Relaxed point defects in MoO3 (Pnma)

Each is one defect in a periodic cell, named by the atoms that it adds and removes. Nearby atoms may have rearranged, and its site needn't be the most stable one. Unless it was free, the lattice is the bulk crystal's, which may come from another functional.

One interstitial Na atom (Mo32NaO96, charge +1), loosely relaxed in HSE06:
129
Lattice="0 7.3546 -7.8132 0 -7.3546 -7.8132 -13.7656 0 0" pbc="T T T"
Mo -5.409 0.905 -14.015
O -1.286 -0.911 -13.751
O -3.776 0.93 -13.829
O -5.919 -0.919 -13.692
O -12.681 0.884 -13.566
O -7.702 0.933 -13.647
O -9.87 -0.909 -13.497
Mo -8.235 -0.923 -13.344
Mo -1.482 -0.919 -12.048
Mo -1.475 2.757 -12.049
O -3.116 -0.919 -11.874
O -3.109 2.759 -11.877
O -5.597 -2.752 -11.809
O -5.613 0.941 -11.801
O -0.966 -2.756 -11.735
O -12.941 -0.917 -11.676
O -0.968 0.92 -11.722
O -12.935 2.757 -11.695
O -8.016 -0.91 -11.645
O -10.8 0.925 -11.566
O -7.963 2.763 -11.577
O -10.794 -2.739 -11.549
Mo -12.429 -2.756 -11.373
Mo -12.431 0.92 -11.361
Mo -5.387 -2.736 -10.11
Mo -5.405 0.93 -10.099
Mo -5.405 4.587 -10.098
O -3.752 -2.742 -9.93
O -3.77 0.927 -9.924
O -3.771 4.588 -9.928
O -9.767 -4.595 -9.81
O -5.906 -4.596 -9.803
O -1.263 -4.593 -9.825
O -7.676 -2.748 -9.785
O -5.911 -0.908 -9.792
O -1.304 -0.919 -9.834
O -5.929 2.758 -9.756
O -1.288 2.761 -9.842
O -12.642 -2.765 -9.671
O -12.616 0.925 -9.658
O -7.729 0.924 -9.73
O -12.619 4.591 -9.659
O -7.729 4.594 -9.721
O -9.855 -0.922 -9.642
O -9.869 2.759 -9.615
Mo -8.126 -4.595 -9.534
Mo -8.224 -0.914 -9.444
Mo -8.239 2.759 -9.409
Mo -1.502 -4.597 -8.131
Mo -1.512 -0.894 -8.137
Mo -1.521 2.757 -8.144
Mo -1.514 6.407 -8.138
O -3.136 -4.598 -7.991
O -3.147 -0.919 -7.955
O -3.156 2.754 -7.985
O -3.148 6.435 -7.955
O -5.605 -6.437 -7.904
O -5.601 -2.756 -7.905
O -5.619 0.91 -7.896
O -5.615 4.604 -7.897
O -0.961 -6.434 -7.829
O -8.065 -4.599 -7.81
O -0.96 -2.76 -7.823
O -13.016 -0.884 -7.79
O -1.005 0.932 -7.821
O -12.93 2.759 -7.784
O -1.008 4.582 -7.815
O -13.022 6.399 -7.791
O -10.886 -6.658 -7.654
O -12.811 -4.597 -7.737
Na -10.317 -4.602 -7.721
O -10.882 -2.542 -7.659
O -8.047 -0.95 -7.739
O -8.063 2.754 -7.702
O -8.047 6.474 -7.738
O -10.791 0.9 -7.642
O -10.792 4.621 -7.645
Mo -12.525 -2.691 -7.451
Mo -12.425 0.938 -7.468
Mo -12.426 4.579 -7.468
Mo -12.53 -6.503 -7.45
Mo -5.409 -2.744 -6.202
Mo -5.407 0.924 -6.197
Mo -5.407 4.592 -6.197
O -3.776 -2.769 -6.012
O -3.772 0.929 -6.026
O -3.772 4.585 -6.021
O -5.951 -4.596 -5.899
O -1.272 -4.602 -5.945
O -5.919 -0.919 -5.879
O -1.284 -0.921 -5.938
O -7.741 0.912 -5.857
O -5.923 2.758 -5.893
O -1.288 2.753 -5.941
O -7.741 4.604 -5.865
O -7.702 -2.771 -5.841
O -12.674 -2.722 -5.753
O -12.625 0.917 -5.767
O -12.623 4.599 -5.767
O -9.871 -0.93 -5.685
O -9.788 -4.596 -5.63
O -9.885 2.759 -5.649
Mo -8.243 2.758 -5.559
Mo -8.133 -4.596 -5.451
Mo -8.235 -0.916 -5.531
Mo -1.481 -0.919 -4.235
Mo -1.472 2.757 -4.239
O -3.115 -0.924 -4.061
O -5.617 -2.779 -3.987
O -5.593 0.913 -3.996
O -3.104 2.758 -4.044
O -0.966 -2.759 -3.916
O -12.941 -0.921 -3.863
O -0.967 0.917 -3.915
O -12.93 2.758 -3.886
O -7.937 2.76 -3.869
O -10.799 -2.762 -3.75
O -8.017 -0.934 -3.832
O -10.794 0.903 -3.738
Mo -12.428 0.918 -3.559
Mo -12.431 -2.758 -3.549
Mo -5.387 0.897 -2.297
O -3.753 0.903 -2.112
O -5.911 -0.93 -1.979
O -1.306 -0.93 -2.022
O -7.676 0.911 -1.977
O -12.64 0.927 -1.857
O -9.855 -0.912 -1.829
Mo -8.224 -0.922 -1.63

One interstitial Na atom (Mo32NaO96, atomic moments summing to 0.9 μB), loosely relaxed in HSE06:
129
Lattice="0 7.3546 -7.8132 0 -7.3546 -7.8132 -13.7656 0 0" pbc="T T T"
Mo -5.411 0.908 -14.025
O -3.775 0.939 -13.822
O -5.904 -0.906 -13.691
O -1.283 -0.908 -13.74
O -7.681 0.944 -13.685
O -12.672 0.888 -13.555
O -9.881 -0.915 -13.499
Mo -8.241 -0.92 -13.349
Mo -1.478 -0.917 -12.036
Mo -1.472 2.758 -12.038
O -3.111 -0.917 -11.861
O -3.104 2.758 -11.872
O -5.586 -2.738 -11.809
O -5.609 0.951 -11.799
O -0.962 -2.755 -11.727
O -12.942 -0.913 -11.666
O -0.968 0.922 -11.708
O -12.932 2.758 -11.681
O -10.79 -2.713 -11.558
O -8.031 -0.831 -11.643
O -10.793 0.929 -11.559
O -7.994 2.761 -11.623
Mo -12.419 -2.753 -11.369
Mo -12.422 0.92 -11.353
Mo -5.399 -2.745 -10.109
Mo -5.418 0.928 -10.097
Mo -5.418 4.587 -10.097
O -9.844 -4.595 -9.897
O -3.761 -2.744 -9.917
O -3.78 0.938 -9.909
O -3.78 4.576 -9.913
O -5.874 -4.597 -9.82
O -1.246 -4.591 -9.82
O -7.675 -2.7 -9.806
O -5.895 -0.902 -9.79
O -1.299 -0.92 -9.824
O -5.941 2.757 -9.751
O -1.288 2.763 -9.829
Mo -8.182 -4.597 -9.744
O -12.625 -2.764 -9.664
O -7.713 0.933 -9.712
O -7.714 4.584 -9.707
O -9.873 -0.923 -9.632
O -12.61 0.925 -9.648
O -9.876 2.757 -9.634
O -12.614 4.592 -9.649
Mo -8.235 -0.919 -9.452
Mo -8.244 2.758 -9.427
Mo -1.486 -4.596 -8.125
Mo -1.507 -0.897 -8.125
Mo -1.52 2.759 -8.129
Mo -1.507 6.412 -8.126
O -8.059 -4.6 -7.968
O -3.118 -4.598 -7.982
O -3.153 2.756 -7.969
O -5.59 -6.444 -7.912
O -5.587 -2.751 -7.913
O -3.139 -0.921 -7.944
O -5.628 0.909 -7.886
O -5.626 4.604 -7.887
O -3.14 6.437 -7.943
O -0.957 -6.434 -7.82
Na -10.27 -4.597 -7.798
O -0.958 -2.759 -7.812
O -13.01 -0.883 -7.78
O -1.006 0.931 -7.812
O -12.923 2.759 -7.777
O -1.007 4.585 -7.803
O -13.011 6.399 -7.783
O -12.815 -4.596 -7.732
O -8.051 -0.94 -7.739
O -8.095 2.755 -7.692
O -8.052 6.46 -7.737
O -10.878 -6.645 -7.64
O -10.877 -2.549 -7.641
O -10.782 0.901 -7.633
O -10.781 4.615 -7.639
Mo -12.414 0.938 -7.463
Mo -12.413 4.579 -7.464
Mo -12.519 -6.504 -7.441
Mo -12.518 -2.689 -7.441
Mo -5.411 -2.749 -6.212
Mo -5.43 0.923 -6.186
Mo -5.431 4.591 -6.186
O -3.775 -2.779 -6.005
O -3.791 0.93 -6.012
O -3.792 4.584 -6.008
O -5.939 -4.598 -5.913
O -1.26 -4.601 -5.933
O -7.682 -2.783 -5.878
O -5.904 -0.935 -5.877
O -1.283 -0.92 -5.926
O -5.927 2.757 -5.9
O -1.281 2.753 -5.932
O -12.625 0.918 -5.762
O -7.721 0.866 -5.795
O -12.619 4.602 -5.762
O -7.722 4.649 -5.799
O -9.79 -4.597 -5.7
O -12.669 -2.725 -5.741
O -9.881 -0.924 -5.687
O -9.94 2.756 -5.654
Mo -8.301 2.757 -5.652
Mo -8.132 -4.597 -5.51
Mo -8.24 -0.921 -5.535
Mo -1.478 -0.919 -4.222
Mo -1.464 2.758 -4.227
O -5.612 -2.792 -3.986
O -3.111 -0.925 -4.047
O -5.582 0.898 -3.996
O -3.094 2.759 -4.033
O -0.966 -2.759 -3.903
O -12.941 -0.923 -3.853
O -0.964 0.917 -3.905
O -12.919 2.759 -3.881
O -8.031 -1.013 -3.829
O -7.911 2.759 -3.848
O -10.794 -2.767 -3.744
O -10.789 0.878 -3.747
Mo -12.418 0.917 -3.556
Mo -12.424 -2.757 -3.541
Mo -5.398 0.906 -2.296
O -3.76 0.905 -2.1
O -5.895 -0.938 -1.977
O -1.299 -0.928 -2.011
O -7.674 0.861 -1.996
O -12.622 0.929 -1.851
O -9.872 -0.911 -1.82
Mo -8.235 -0.919 -1.638

One interstitial Na atom (Mo32NaO96, charge -1), loosely relaxed in HSE06:
129
Lattice="0 7.3546 -7.8132 0 -7.3546 -7.8132 -13.7656 0 0" pbc="T T T"
Mo -5.553 0.857 -13.816
O -3.9 0.915 -13.802
O -6.095 -0.988 -13.699
O -1.162 -0.907 -13.743
O -12.458 0.905 -13.585
O -7.889 0.893 -13.631
O -10.008 -0.952 -13.545
Mo -8.368 -0.948 -13.35
Mo -1.362 -0.925 -12.036
Mo -1.337 2.752 -12.03
O -2.976 2.751 -11.947
O -5.711 -2.802 -11.796
O -2.992 -0.947 -11.848
O -5.722 0.883 -11.811
O -0.848 -2.766 -11.736
O -12.81 -0.929 -11.701
O -0.844 0.904 -11.702
O -12.792 2.753 -11.674
O -8.157 2.751 -11.652
O -10.665 -2.764 -11.584
O -8.191 -0.96 -11.649
O -10.664 0.904 -11.554
Mo -12.294 -2.764 -11.387
Mo -12.295 0.909 -11.375
Mo -5.606 -2.734 -10.05
Mo -5.487 0.924 -10.002
Mo -5.487 4.57 -9.997
O -1.103 -4.597 -9.851
O -6.086 -0.928 -9.863
O -3.843 0.92 -9.927
O -6.046 2.746 -9.881
O -3.844 4.58 -9.932
O -6.144 -4.612 -9.788
O -3.969 -2.865 -9.807
O -1.14 -0.943 -9.834
O -7.871 0.911 -9.768
O -1.184 2.757 -9.837
O -7.874 4.581 -9.756
O -12.472 -2.759 -9.68
O -7.875 -2.764 -9.744
O -12.503 0.905 -9.672
O -12.508 4.602 -9.673
O -10.01 -4.608 -9.641
O -10.007 -0.912 -9.623
O -9.996 2.746 -9.64
Mo -8.356 2.745 -9.459
Mo -8.369 -4.607 -9.441
Mo -8.365 -0.911 -9.446
Mo -1.131 -4.597 -8.143
Mo -1.339 -0.928 -8.13
Mo -1.386 2.753 -8.132
Mo -1.343 6.434 -8.128
Na -4.734 -4.626 -8.012
O -2.968 -0.991 -7.959
O -3.016 2.75 -7.957
O -2.973 6.491 -7.959
O -5.693 0.906 -7.938
O -5.685 4.59 -7.929
O -5.808 -6.524 -7.801
O -0.739 -6.447 -7.827
O -12.738 -4.601 -7.781
O -2.733 -4.57 -7.79
O -5.785 -2.705 -7.813
O -0.722 -2.748 -7.821
O -12.766 -0.905 -7.783
O -0.868 0.91 -7.826
O -8.165 2.741 -7.759
O -12.838 2.754 -7.811
O -0.872 4.596 -7.819
O -12.777 6.413 -7.785
O -10.613 -6.472 -7.658
O -8.186 -4.614 -7.742
O -10.608 -2.739 -7.664
O -8.173 -0.909 -7.748
O -10.658 0.956 -7.651
O -10.662 4.554 -7.655
O -8.174 6.409 -7.745
Mo -12.245 -6.472 -7.471
Mo -12.239 -2.73 -7.47
Mo -12.289 0.934 -7.479
Mo -12.293 4.575 -7.48
Mo -5.514 0.917 -6.169
Mo -5.511 4.573 -6.155
O -3.897 -2.761 -5.969
Mo -5.549 -2.723 -5.997
O -3.874 0.906 -6.021
O -6.068 2.744 -5.964
O -3.871 4.586 -6.006
O -6.057 -4.611 -5.934
O -1.006 -4.605 -5.892
O -6.097 -0.875 -5.901
O -1.163 -0.933 -5.93
O -7.871 0.922 -5.854
O -1.179 2.749 -5.943
O -7.872 4.57 -5.861
O -12.448 -2.752 -5.771
O -7.889 -2.756 -5.829
O -12.51 0.935 -5.778
O -12.511 4.572 -5.778
O -9.99 -4.605 -5.714
O -10.008 -0.906 -5.736
O -10.004 2.75 -5.72
Mo -8.347 -4.607 -5.538
Mo -8.367 -0.915 -5.539
Mo -8.364 2.747 -5.542
Mo -1.36 -0.924 -4.223
Mo -1.358 2.752 -4.236
O -5.728 -2.745 -3.999
O -2.989 -0.898 -4.029
O -5.699 0.935 -3.995
O -2.985 2.745 -4.027
O -0.844 -2.752 -3.897
O -12.81 -0.92 -3.887
O -0.843 0.917 -3.916
O -12.814 2.753 -3.882
O -8.192 -0.912 -3.838
O -10.666 0.914 -3.772
O -8.169 2.749 -3.84
O -10.662 -2.755 -3.734
Mo -12.294 -2.759 -3.562
Mo -12.295 0.915 -3.573
Mo -5.617 0.873 -2.255
O -6.093 -0.93 -2.051
O -1.142 -0.912 -2.019
O -3.984 1.01 -1.978
O -12.472 0.911 -1.865
O -7.869 0.902 -1.942
O -10.006 -0.938 -1.81
Mo -8.364 -0.95 -1.63

One interstitial C atom (CMo32O96, charge +2, atomic moments summing to 1.9 μB), loosely relaxed in r2SCAN+rVV10:
129
Lattice="0 7.3546 -7.8132 0 -7.3546 -7.8132 -13.7656 0 0" pbc="T T T"
Mo -5.384 0.861 -13.948
O -1.24 -0.935 -13.757
O -3.733 0.908 -13.789
O -7.804 0.951 -13.715
O -5.939 -0.92 -13.636
O -12.581 0.902 -13.61
O -10.013 -0.915 -13.532
Mo -8.36 -0.935 -13.373
Mo -1.443 -0.935 -12.031
Mo -1.45 2.739 -12.029
O -3.106 2.742 -11.851
O -5.652 -2.767 -11.778
O -3.098 -0.936 -11.843
O -5.676 0.962 -11.796
O -0.899 -2.772 -11.721
O -12.842 -0.928 -11.715
O -0.908 0.903 -11.711
O -10.665 0.981 -11.655
O -12.866 2.76 -11.734
O -10.656 -2.73 -11.627
O -8.124 -0.853 -11.635
O -8.21 2.716 -11.614
Mo -12.308 -2.766 -11.438
Mo -12.317 0.919 -11.43
Mo -5.422 -2.754 -10.053
Mo -5.438 0.927 -10.058
Mo -5.43 4.605 -10.047
O -10.013 -4.665 -9.932
Mo -8.36 -4.597 -9.938
O -3.768 -2.767 -9.893
O -3.785 0.928 -9.905
O -3.777 4.586 -9.879
O -1.249 -4.597 -9.835
O -7.818 -2.753 -9.779
O -1.218 -0.951 -9.83
O -5.961 -0.908 -9.763
O -5.999 2.766 -9.756
O -1.221 2.757 -9.846
O -5.985 -4.585 -9.721
O -12.488 -2.776 -9.69
O -12.498 0.921 -9.7
O -7.8 0.941 -9.704
O -12.553 4.585 -9.657
O -7.811 4.587 -9.742
O -9.999 -0.928 -9.586
O -9.994 2.757 -9.616
Mo -8.339 -0.919 -9.459
Mo -8.344 2.765 -9.454
Mo -1.468 -4.658 -8.116
Mo -1.461 -0.895 -8.113
Mo -1.462 2.754 -8.124
Mo -1.49 6.387 -8.127
O -3.116 -0.942 -7.955
O -3.118 2.753 -7.966
O -3.146 6.384 -7.963
O -5.622 -6.435 -7.852
O -3.121 -4.563 -7.929
O -10.606 -3.242 -7.865
O -5.637 -2.736 -7.861
O -5.641 0.937 -7.867
O -5.67 4.601 -7.86
O -0.98 -6.479 -7.831
O -12.953 -4.673 -7.847
O -0.818 -2.768 -7.796
O -12.805 -0.923 -7.848
O -0.925 0.908 -7.826
O -12.85 2.745 -7.817
O -0.923 4.575 -7.797
O -12.855 6.409 -7.816
O -10.679 -6.367 -7.661
O -8.629 -4.323 -7.739
O -8.083 -0.957 -7.727
O -8.135 2.781 -7.689
O -8.097 6.413 -7.704
Mo -12.556 -2.8 -7.574
O -10.635 0.947 -7.635
O -10.659 4.569 -7.648
Mo -12.342 -6.477 -7.519
Mo -12.296 0.919 -7.515
Mo -12.319 4.574 -7.494
C -9.75 -3.919 -7.241
Mo -5.396 -2.686 -6.144
Mo -5.392 0.959 -6.145
Mo -5.412 4.583 -6.139
O -9.89 -4.199 -5.967
O -3.744 -2.776 -5.97
O -1.223 -0.934 -5.953
O -3.737 0.964 -5.993
O -3.756 4.576 -5.998
O -6.05 -4.597 -5.873
O -1.235 -4.619 -5.945
O -12.432 -2.8 -5.883
O -1.224 2.735 -5.943
O -7.656 -2.732 -5.776
O -9.957 -1.035 -5.757
O -5.899 -0.887 -5.824
O -12.573 0.9 -5.798
O -7.809 0.901 -5.845
Mo -8.392 2.756 -5.768
O -5.97 2.767 -5.849
O -12.561 4.581 -5.771
O -7.826 4.612 -5.79
O -10.04 2.75 -5.689
Mo -8.009 -4.596 -5.476
Mo -8.311 -0.902 -5.533
Mo -1.451 -0.929 -4.222
Mo -1.444 2.749 -4.219
O -3.108 -0.921 -4.056
O -5.638 -2.776 -3.966
O -5.654 0.95 -3.954
O -3.099 2.758 -4.048
O -0.904 -2.773 -3.938
O -12.874 -0.96 -3.935
O -0.913 0.903 -3.901
O -12.83 2.743 -3.901
O -8.028 2.716 -3.885
O -8.122 -0.875 -3.786
O -10.678 0.826 -3.83
O -10.686 -2.778 -3.744
Mo -12.342 -2.772 -3.559
Mo -12.33 0.887 -3.623
Mo -5.419 0.933 -2.23
O -3.764 0.934 -2.069
O -1.248 -0.966 -2.035
O -5.965 -0.908 -1.94
O -12.529 0.869 -1.895
O -9.993 -0.912 -1.771
O -7.806 0.961 -1.809
Mo -8.338 -0.913 -1.628

One interstitial C atom (CMo32O96, charge +4), loosely relaxed in r2SCAN+rVV10:
129
Lattice="0 7.3546 -7.8132 0 -7.3546 -7.8132 -13.7656 0 0" pbc="T T T"
C -9.758 -0.245 -15.061
Mo -5.38 1.014 -13.943
O -1.221 -0.938 -13.759
O -9.884 -0.557 -13.779
O -3.729 0.938 -13.81
O -6.065 -0.907 -13.675
O -12.437 0.87 -13.694
O -7.691 0.947 -13.572
Mo -8.01 -0.911 -13.283
Mo -1.442 -0.939 -12.026
Mo -1.441 2.747 -12.034
O -3.098 -0.923 -11.859
O -3.097 2.753 -11.869
O -5.687 -2.694 -11.8
O -5.634 0.917 -11.782
O -0.9 -2.775 -11.703
O -12.857 -0.923 -11.717
O -0.889 0.902 -11.746
O -12.864 2.717 -11.737
O -10.665 -2.698 -11.637
O -8.199 -0.936 -11.614
O -10.682 0.898 -11.566
O -8.118 2.862 -11.597
Mo -12.318 -2.76 -11.405
Mo -12.337 0.904 -11.354
Mo -5.427 -2.734 -10.058
Mo -5.417 0.946 -10.045
Mo -5.401 4.625 -10.036
O -3.777 -2.732 -9.927
O -3.769 0.923 -9.882
O -3.75 4.615 -9.887
O -5.973 -4.569 -9.761
O -1.211 -4.643 -9.797
O -6.002 -0.893 -9.75
O -1.212 -0.931 -9.837
O -7.82 0.928 -9.769
O -1.238 2.716 -9.849
O -12.488 -2.772 -9.67
O -7.813 -2.713 -9.713
O -5.979 2.788 -9.747
O -12.526 4.569 -9.695
O -9.981 -4.583 -9.556
O -9.971 -0.902 -9.616
O -12.527 0.905 -9.64
O -9.98 2.763 -9.569
O -7.827 4.67 -9.601
Mo -8.324 -4.572 -9.419
Mo -8.326 -0.894 -9.42
Mo -8.33 2.764 -9.406
Mo -1.507 -4.556 -8.092
Mo -1.454 -0.925 -8.117
Mo -1.485 2.707 -8.128
Mo -1.476 6.362 -8.104
O -3.163 -4.559 -7.977
O -3.11 -0.936 -7.967
O -3.141 2.718 -7.972
O -10.607 -6.92 -7.86
O -5.625 -2.728 -7.864
O -5.668 0.95 -7.853
O -3.13 6.444 -7.934
O -5.653 -6.396 -7.843
O -0.803 -6.437 -7.782
O -12.647 -4.66 -7.826
O -0.886 -2.788 -7.82
O -12.828 -0.921 -7.803
O -0.915 0.897 -7.801
O -12.839 2.74 -7.813
O -5.622 4.618 -7.829
O -0.954 4.556 -7.823
O -12.914 6.394 -7.828
O -8.064 -4.618 -7.701
O -8.125 -0.86 -7.669
O -8.092 2.747 -7.682
O -10.68 4.684 -7.661
O -8.629 6.729 -7.748
Mo -12.586 -6.461 -7.572
O -10.603 -2.683 -7.62
O -10.638 0.902 -7.621
Mo -12.267 -2.712 -7.516
Mo -12.3 0.917 -7.482
Mo -12.345 4.555 -7.506
Mo -5.362 -2.702 -6.142
Mo -5.389 0.927 -6.133
Mo -5.348 4.547 -6.115
O -1.214 -4.624 -5.962
O -3.711 -2.71 -5.993
O -3.737 0.929 -6.007
O -3.699 4.557 -5.985
O -7.836 -2.727 -5.872
O -1.217 -0.945 -5.945
O -1.24 2.739 -5.939
O -7.908 4.676 -5.893
O -5.92 -4.543 -5.813
O -12.556 -2.796 -5.813
O -5.951 -0.894 -5.85
O -12.553 0.916 -5.766
O -7.848 0.919 -5.797
O -5.97 2.782 -5.816
O -12.571 4.581 -5.79
O -9.943 -4.721 -5.748
O -10.007 -0.917 -5.655
Mo -8.359 -0.916 -5.711
O -10.016 2.775 -5.707
Mo -8.304 -4.57 -5.509
Mo -8.368 2.748 -5.536
Mo -1.435 -0.926 -4.221
Mo -1.434 2.739 -4.214
O -3.09 -0.908 -4.044
O -5.645 0.926 -3.961
O -3.088 2.736 -4.014
O -0.902 -2.776 -3.905
O -5.652 -2.706 -3.947
O -12.818 -0.938 -3.915
O -7.982 -0.946 -3.873
O -0.883 0.902 -3.901
O -12.837 2.749 -3.887
O -10.675 -2.842 -3.818
O -10.653 0.95 -3.805
O -8.125 2.822 -3.823
Mo -12.33 -2.791 -3.607
Mo -12.309 0.908 -3.617
Mo -5.407 0.937 -2.234
O -9.993 -0.973 -2.125
Mo -8.343 -0.906 -2.086
O -3.759 0.922 -2.068
O -1.236 -0.919 -2.003
O -7.835 0.932 -1.962
O -5.983 -0.891 -1.894
O -12.483 0.878 -1.869

One interstitial C atom (CMo32O96), loosely relaxed in r2SCAN+rVV10:
129
Lattice="0 7.3546 -7.8132 0 -7.3546 -7.8132 -13.7656 0 0" pbc="T T T"
O -5.927 -0.885 -13.877
O -1.233 -0.915 -13.733
O -3.77 0.866 -13.748
O -12.543 0.92 -13.606
O -7.834 0.927 -13.62
O -10.042 -0.975 -13.539
Mo -8.382 -0.943 -13.471
Mo -5.419 0.834 -13.55
Mo -1.446 -0.92 -12.007
Mo -1.443 2.758 -12.011
O -3.105 2.757 -11.854
O -5.568 -2.611 -11.84
O -3.103 -0.929 -11.82
O -5.638 0.9 -11.792
O -0.918 -2.757 -11.712
O -12.842 -0.923 -11.731
O -8.091 -0.934 -11.693
O -0.919 0.917 -11.704
O -12.865 2.757 -11.725
O -8.256 2.758 -11.662
O -10.665 -2.824 -11.585
O -10.663 0.952 -11.606
Mo -12.32 -2.766 -11.423
Mo -12.318 0.919 -11.43
O -5.981 -4.594 -10.107
Mo -5.442 -2.751 -10.056
Mo -8.302 -4.598 -9.943
O -5.964 2.756 -9.859
O -1.233 -4.591 -9.831
O -7.732 -2.767 -9.779
O -3.8 -2.768 -9.803
O -1.225 -0.925 -9.829
O -3.768 0.931 -9.844
O -1.231 2.762 -9.834
O -3.766 4.585 -9.843
O -12.551 -2.756 -9.698
O -5.929 -0.952 -9.695
O -10.007 -0.93 -9.721
O -12.55 0.915 -9.705
O -7.786 0.909 -9.743
Mo -5.42 0.931 -9.707
Mo -8.402 2.759 -9.651
O -12.549 4.603 -9.706
O -7.785 4.608 -9.744
Mo -5.419 4.585 -9.717
Mo -8.352 -0.917 -9.563
O -10.056 2.761 -9.625
O -9.911 -4.598 -9.527
Mo -1.433 -4.594 -8.101
Mo -1.447 -0.922 -8.104
Mo -1.444 2.76 -8.107
Mo -1.448 6.439 -8.104
O -3.081 -4.593 -7.895
O -3.105 -0.922 -7.928
O -5.611 0.995 -7.876
O -3.102 2.758 -7.927
O -5.615 4.521 -7.881
O -3.106 6.44 -7.929
O -0.911 -6.436 -7.803
O -5.714 -5.802 -7.827
O -12.832 -4.597 -7.822
O -5.717 -3.39 -7.821
O -0.91 -2.755 -7.795
O -12.874 -0.917 -7.817
O -8.162 -0.944 -7.774
O -0.92 0.921 -7.806
O -12.858 2.758 -7.828
O -8.107 2.757 -7.793
O -0.922 4.596 -7.798
O -12.875 6.431 -7.817
O -8.162 6.457 -7.774
O -10.665 -6.491 -7.697
O -7.669 -4.597 -7.749
O -10.664 -2.705 -7.696
O -10.674 0.89 -7.716
O -10.673 4.625 -7.714
Mo -12.317 -6.444 -7.52
C -6.319 -4.596 -7.519
Mo -12.316 -2.751 -7.519
Mo -12.325 0.916 -7.522
Mo -12.325 4.598 -7.521
O -5.922 -0.955 -6.06
O -6.121 -4.599 -5.992
Mo -5.368 0.941 -5.99
O -3.714 0.922 -5.97
Mo -5.368 4.574 -6.002
O -3.714 4.594 -5.979
O -10.056 -4.6 -5.906
O -1.203 -4.601 -5.918
O -3.767 -2.707 -5.935
O -1.234 -0.914 -5.919
O -7.756 0.916 -5.859
O -10.046 2.756 -5.893
Mo -8.392 2.758 -5.931
O -5.877 2.759 -5.85
O -1.231 2.754 -5.92
O -7.757 4.599 -5.858
O -12.544 -2.756 -5.792
O -7.836 -2.766 -5.806
O -12.538 0.928 -5.793
O -12.538 4.589 -5.792
Mo -5.416 -2.676 -5.742
O -10.041 -0.865 -5.724
Mo -8.381 -0.897 -5.657
Mo -8.419 -4.597 -5.629
Mo -1.446 -0.915 -4.193
Mo -1.448 2.759 -4.195
O -5.636 -2.743 -3.979
O -3.103 -0.908 -4.005
O -5.575 0.777 -4.022
O -3.108 2.76 -4.016
O -0.919 -2.755 -3.898
O -12.845 -0.915 -3.918
O -8.089 -0.904 -3.88
O -0.92 0.92 -3.891
O -12.879 2.757 -3.909
O -8.261 2.755 -3.92
O -10.664 -2.79 -3.795
O -10.665 0.982 -3.772
Mo -12.319 -2.76 -3.617
Mo -12.32 0.925 -3.61
Mo -5.44 0.916 -2.235
O -1.224 -0.923 -2.015
O -7.732 0.927 -1.964
O -3.795 0.935 -1.995
O -10.007 -0.912 -1.909
O -5.923 -0.886 -1.885
O -12.551 0.918 -1.884
Mo -8.351 -0.922 -1.75
